Relaxed point defects in Ni2GeO4 (Fd-3m)

Each is one defect in a periodic cell, named by the atoms that it adds and removes. Nearby atoms may have rearranged, and its site needn't be the most stable one. Unless it was free, the lattice is the bulk crystal's, which may come from another functional.

One O vacancy (Ge16Ni32O63), relaxed in r2SCAN+U:
111
Lattice="-8.2393 0 -8.2393 0 -8.2393 8.2393 -8.2393 8.2393 0" pbc="T T T"
O -8.234 0.006 -6.187
O -10.288 2.052 -6.188
O -12.36 4.12 -6.176
Ni -10.295 4.118 -6.176
O -14.427 6.191 -6.188
Ni -12.362 6.184 -6.176
Ge -9.27 -1.03 -5.148
Ge -13.389 3.09 -5.15
O -6.19 0.016 -4.152
O -8.224 2.05 -4.152
O -8.236 -2.052 -4.124
Ni -6.176 -2.055 -4.122
O -10.292 0.004 -4.124
O -12.36 2.064 -4.12
Ni -10.295 2.064 -4.122
O -14.415 4.12 -4.12
O -10.298 4.122 -4.118
O -12.357 6.181 -4.118
Ge -7.207 1.033 -3.097
Ge -11.331 5.148 -3.092
O -8.236 -4.124 -2.053
O -10.305 -2.065 -2.066
Ni -8.242 -2.061 -2.062
O -6.18 -2.057 -2.059
O -12.364 0.004 -2.053
Ni -10.3 -0.003 -2.062
O -8.235 0.005 -2.071
O -4.128 -0.002 -2.06
Ni -12.362 2.064 -2.057
O -10.297 2.06 -2.059
O -6.188 2.052 -2.062
Ni -14.415 4.118 -2.057
O -12.357 4.122 -2.059
O -8.242 4.112 -2.06
O -10.303 6.176 -2.064
Ni -8.241 6.174 -2.066
Ni -10.305 8.238 -2.066
O -14.427 2.052 -2.048
Ge -9.269 -5.147 -1.03
Ge -13.387 -1.029 -1.03
Ge -5.151 -1.028 -1.029
Ge -9.268 3.089 -1.029
O -8.234 -6.186 0.005
Ni -6.198 -6.197 0.011
O -6.19 -4.151 0.016
O -10.292 -4.124 0.004
Ni -4.123 -4.123 0.02
O -12.364 -2.052 0.004
Ni -10.301 -2.061 -0.003
O -8.236 -2.07 0.003
O -4.128 -2.059 -0.003
Ni -2.066 -2.066 -0.001
O -14.426 0.006 0.005
O -10.31 0.004 0.003
Ni -8.241 -0.001 -0.001
O -6.181 -0.002 -0.003
O -2.066 -0.001 -0.001
O -12.391 2.05 0.016
O -8.242 2.059 -0.003
Ni -6.18 2.06 -0.002
O -4.117 2.058 0
O -10.299 4.112 -0.003
O -6.182 4.123 0
Ni -4.12 4.12 0.001
O -8.241 6.174 -0.001
Ni -8.251 8.228 -0.011
Ge -7.207 -3.096 1.032
Ge -11.336 1.033 1.032
Ge -3.094 1.027 1.027
Ge -7.213 5.146 1.027
Ni -6.199 -8.231 2.04
Ni -8.232 -6.198 2.04
O -8.223 -4.152 2.049
O -12.392 0.017 2.049
O -4.121 -4.121 2.064
Ni -2.079 -4.126 2.066
O -10.297 -2.057 2.059
O -6.189 -2.062 2.052
Ni -4.126 -2.079 2.066
O -2.052 -2.052 2.061
O -8.242 -0.002 2.058
Ni -6.18 -0.002 2.059
O -4.117 0.001 2.058
O -10.301 2.051 2.052
Ni -8.241 2.06 2.059
O -6.176 2.063 2.062
O -8.239 4.123 2.058
Ge -5.264 -5.264 2.975
Ge -9.268 -1.028 3.089
Ni -4.123 -8.219 4.117
O -4.12 -6.173 4.118
Ni -2.079 -6.173 4.117
Ni -8.22 -4.123 4.117
O -6.173 -4.119 4.118
O -2.053 -4.114 4.125
Ni 0 -4.119 4.12
O -8.242 -2.059 4.112
Ni -6.173 -2.078 4.116
O -4.115 -2.052 4.125
O -10.299 -0.002 4.112
O -6.181 0.001 4.122
Ni -4.12 0.001 4.12
O -8.238 2.058 4.122
Ge -3.098 -3.098 5.141
Ge -7.212 1.028 5.146
Ni -4.124 -6.173 6.159
O -2.052 -6.178 6.187
Ni -6.173 -4.123 6.159
O -4.115 -4.114 6.186
O -6.179 -2.051 6.187
O -8.24 0 6.174
